Relaxed surfaces of TiSi2 (P6222)

Miller indices refer to the conventional cell with roughly a = 4.7 Å, c = 6.5 Å. A slab's termination, or an adsorbate's site, needn't be the most stable one. Unless it was free, the lattice is the bulk crystal's, which may come from another functional.

A (10-11) slab with N added as an adsorbate (1 N, 36 Si and 18 Ti atoms), relaxed in RPBE with the first 38 atoms held:
55
Lattice="2.3804 7.8039 0 -9.5218 0 0 0 0 25.1685" pbc="T T F"
Si -8.202 3.903 6.324
Si -3.441 3.903 6.324
Si -6.944 1.839 6.678
Si -2.183 1.839 6.678
Ti -5.789 4.514 7.263
Ti -1.028 4.514 7.263
Si -5.8 7.132 7.362
Si -1.039 7.132 7.362
Ti -4.581 1.644 7.79
Ti 0.18 1.644 7.79
Ti -3.418 6.378 8.316
Ti 1.343 6.378 8.316
Si -8.107 3.821 8.663
Si -3.347 3.821 8.663
Si -6.941 0.852 8.951
Si -2.18 0.852 8.951
Si -5.824 3.098 9.563
Si -1.064 3.098 9.563
Si -5.808 5.666 9.595
Si -1.047 5.666 9.595
Si -9.355 0.075 10.135
Si -4.594 0.075 10.135
Ti -8.168 2.336 10.739
Ti -3.407 2.336 10.739
Si -3.363 5.016 10.785
Si 1.398 5.016 10.785
Ti -4.614 7.198 11.334
Ti 0.147 7.198 11.334
Si -5.743 1.575 11.884
Si -0.982 1.575 11.884
Ti -5.788 4.255 11.929
Ti -1.027 4.255 11.929
Si -6.974 6.516 12.533
Si -2.213 6.516 12.533
Si -8.189 0.925 13.073
Si -3.428 0.925 13.073
Si -8.205 3.493 13.105
Si -3.444 3.493 13.105
Si 0.239 5.76 13.64
Si -4.595 5.714 13.696
Si -1.01 2.835 14.04
Si -5.714 2.726 14.056
Ti -0.989 0.23 14.347
Ti -5.779 0.125 14.373
Ti -6.986 4.938 14.86
Ti -2.236 5.213 14.92
Ti -8.157 2.057 15.428
Si -5.799 7.234 15.358
Ti -3.587 1.62 15.501
N -1.979 7.446 15.678
Si -0.336 6.808 15.795
Si 0.124 4.414 15.916
Si -4.626 4.968 16.057
Si -1.183 2.394 16.362
Si -5.837 2.886 16.403

A (10-11) slab with N added as an adsorbate (1 N, 36 Si and 18 Ti atoms), relaxed in RPBE with the first 38 atoms held:
55
Lattice="2.3804 7.8039 0 -9.5218 0 0 0 0 25.1685" pbc="T T F"
Si -8.202 3.903 6.324
Si -3.441 3.903 6.324
Si -6.944 1.839 6.678
Si -2.183 1.839 6.678
Ti -5.789 4.514 7.263
Ti -1.028 4.514 7.263
Si -5.8 7.132 7.362
Si -1.039 7.132 7.362
Ti -4.581 1.644 7.79
Ti 0.18 1.644 7.79
Ti -3.418 6.378 8.316
Ti 1.343 6.378 8.316
Si -8.107 3.821 8.663
Si -3.347 3.821 8.663
Si -6.941 0.852 8.951
Si -2.18 0.852 8.951
Si -5.824 3.098 9.563
Si -1.064 3.098 9.563
Si -5.808 5.666 9.595
Si -1.047 5.666 9.595
Si -9.355 0.075 10.135
Si -4.594 0.075 10.135
Ti -8.168 2.336 10.739
Ti -3.407 2.336 10.739
Si -3.363 5.016 10.785
Si 1.398 5.016 10.785
Ti -4.614 7.198 11.334
Ti 0.147 7.198 11.334
Si -5.743 1.575 11.884
Si -0.982 1.575 11.884
Ti -5.788 4.255 11.929
Ti -1.027 4.255 11.929
Si -6.974 6.516 12.533
Si -2.213 6.516 12.533
Si -8.189 0.925 13.073
Si -3.428 0.925 13.073
Si -8.205 3.493 13.105
Si -3.444 3.493 13.105
Si 0.255 5.791 13.64
Si -4.57 5.742 13.733
Si -5.726 2.773 14.025
Si -0.973 2.804 14.042
Ti -5.775 0.203 14.351
Ti -1.041 0.229 14.365
Ti -6.969 4.936 14.85
Ti -2.251 4.954 14.98
Si -5.797 7.248 15.297
Ti -3.425 2.028 15.404
Ti -8.18 2.056 15.415
Si -1.014 7.205 15.437
Si 0.222 4.476 15.986
Si -4.642 4.602 15.97
Si -1.073 2.313 16.357
Si -5.84 2.526 16.363
N -1.021 5.661 16.382

A (10-11) slab (36 Si and 18 Ti atoms), relaxed in RPBE with the first 38 atoms held:
54
Lattice="2.3804 7.8039 0 -9.5218 0 0 0 0 25.1685" pbc="T T F"
Si -8.202 3.903 6.324
Si -3.441 3.903 6.324
Si -6.944 1.839 6.678
Si -2.183 1.839 6.678
Ti -5.789 4.514 7.263
Ti -1.028 4.514 7.263
Si -5.8 7.132 7.362
Si -1.039 7.132 7.362
Ti -4.581 1.644 7.79
Ti 0.18 1.644 7.79
Ti -3.418 6.378 8.316
Ti 1.343 6.378 8.316
Si -8.107 3.821 8.663
Si -3.347 3.821 8.663
Si -6.941 0.852 8.951
Si -2.18 0.852 8.951
Si -5.824 3.098 9.563
Si -1.064 3.098 9.563
Si -5.808 5.666 9.595
Si -1.047 5.666 9.595
Si -9.355 0.075 10.135
Si -4.594 0.075 10.135
Ti -8.168 2.336 10.739
Ti -3.407 2.336 10.739
Si -3.363 5.016 10.785
Si 1.398 5.016 10.785
Ti -4.614 7.198 11.334
Ti 0.147 7.198 11.334
Si -5.743 1.575 11.884
Si -0.982 1.575 11.884
Ti -5.788 4.255 11.929
Ti -1.027 4.255 11.929
Si -6.974 6.516 12.533
Si -2.213 6.516 12.533
Si -8.189 0.925 13.073
Si -3.428 0.925 13.073
Si -8.205 3.493 13.105
Si -3.444 3.493 13.105
Si -4.562 5.742 13.717
Si 0.199 5.738 13.72
Si -5.728 2.772 14.009
Si -0.967 2.768 14.009
Ti -5.796 0.212 14.35
Ti -1.036 0.21 14.349
Ti -2.202 4.948 14.877
Ti -6.96 4.953 14.877
Si -5.795 7.268 15.306
Si -1.037 7.263 15.305
Ti -8.169 2.078 15.408
Ti -3.41 2.077 15.407
Si -4.568 4.741 15.987
Si 0.196 4.725 15.986
Si -1.066 2.665 16.35
Si -5.822 2.675 16.351

A (11-21) slab (24 Si and 12 Ti atoms), relaxed in RPBE:
36
Lattice="8.1588 0 0 3.9917 7.1157 0 0 0 22.2315" pbc="T T F"
Si 7.807 5.436 7.397
Si 2.205 0.624 7.526
Ti 9.25 3.057 7.458
Ti 6.15 3.534 7.765
Si 4.745 5.721 7.757
Si 7.463 1.293 7.886
Ti 4.96 0.536 8.122
Si 3.632 2.853 8.208
Si 10.304 5.267 8.15
Si 1.132 1.432 9.638
Si 7.874 3.853 9.657
Ti 6.48 6.202 9.672
Ti 11.458 6.695 9.914
Si 6.067 2.012 10
Si 4.734 4.299 9.98
Si 3.621 1.351 10.313
Ti 2.217 3.677 10.332
Si 8.982 6.043 10.379
Ti 7.859 2.203 11.9
Si 6.478 4.576 11.852
Si 5.034 6.956 11.918
Si 3.261 5.146 12.232
Si 6.085 0.312 12.251
Ti 4.697 2.736 12.317
Si 2.189 2.051 12.593
Si 8.929 4.471 12.575
Ti 7.563 6.836 12.56
Si 7.885 0.566 14.023
Si 6.507 3.043 14.081
Ti 5.089 5.39 14.11
Si 3.204 3.577 14.345
Si 4.839 0.998 14.475
Ti 10.051 5.819 14.466
Si 2.369 0.72 14.705
Ti 8.951 2.882 14.774
Si 7.582 5.304 14.835

A (11-21) slab with N added as an adsorbate (1 N, 24 Si and 12 Ti atoms), relaxed in RPBE with the first 18 atoms held:
37
Lattice="8.1588 0 0 3.9917 7.1157 0 0 0 22.2315" pbc="T T F"
Si 7.807 5.436 6.147
Ti 9.25 3.057 6.208
Si 2.205 0.624 6.276
Ti 6.15 3.534 6.515
Si 4.745 5.721 6.507
Si 7.463 1.293 6.636
Ti 4.96 0.536 6.872
Si 10.304 5.267 6.9
Si 3.632 2.853 6.958
Si 1.132 1.432 8.388
Si 7.874 3.853 8.407
Ti 6.48 6.202 8.422
Si 6.067 2.012 8.75
Si 4.734 4.299 8.73
Ti 11.458 6.695 8.664
Si 3.621 1.351 9.063
Ti 2.217 3.677 9.082
Si 8.982 6.043 9.129
Ti 7.866 2.199 10.641
Si 6.484 4.591 10.602
Si 5.038 6.964 10.675
Si 6.096 0.307 10.972
Ti 4.717 2.732 11.035
Si 3.284 5.141 10.952
Si 2.208 2.042 11.33
Si 8.96 4.466 11.296
Ti 7.578 6.82 11.367
Si 7.897 0.587 12.815
Si 6.508 3.015 12.835
Ti 5.056 5.413 12.855
Si 3.276 3.538 13.025
Si 4.883 1.077 13.185
Ti 9.994 5.764 13.285
Si 2.349 0.767 13.483
Ti 9.004 3.011 13.61
Si 7.396 5.288 13.641
N 8.81 4.776 14.522

A (11-21) slab with N added as an adsorbate (1 N, 24 Si and 12 Ti atoms), relaxed in RPBE with the first 18 atoms held:
37
Lattice="8.1588 0 0 3.9917 7.1157 0 0 0 22.2315" pbc="T T F"
Si 7.807 5.436 6.147
Ti 9.25 3.057 6.208
Si 2.205 0.624 6.276
Ti 6.15 3.534 6.515
Si 4.745 5.721 6.507
Si 7.463 1.293 6.636
Ti 4.96 0.536 6.872
Si 10.304 5.267 6.9
Si 3.632 2.853 6.958
Si 1.132 1.432 8.388
Si 7.874 3.853 8.407
Ti 6.48 6.202 8.422
Si 6.067 2.012 8.75
Si 4.734 4.299 8.73
Ti 11.458 6.695 8.664
Si 3.621 1.351 9.063
Ti 2.217 3.677 9.082
Si 8.982 6.043 9.129
Si 6.48 4.584 10.584
Ti 7.872 2.209 10.651
Si 5.047 6.955 10.658
Si 6.095 0.3 10.988
Ti 4.652 2.736 11.017
Si 3.285 5.141 10.982
Si 8.947 4.507 11.299
Ti 7.554 6.854 11.313
Si 2.173 2.045 11.384
Si 6.403 2.745 12.746
Si 7.982 0.538 12.785
Ti 5.226 5.272 12.881
Si 3.166 3.594 13.101
Si 4.772 0.977 13.228
Ti 10.093 5.851 13.223
Ti 8.818 3.013 13.507
Si 2.331 0.704 13.574
Si 7.694 5.569 13.8
N 6.815 4.015 13.878
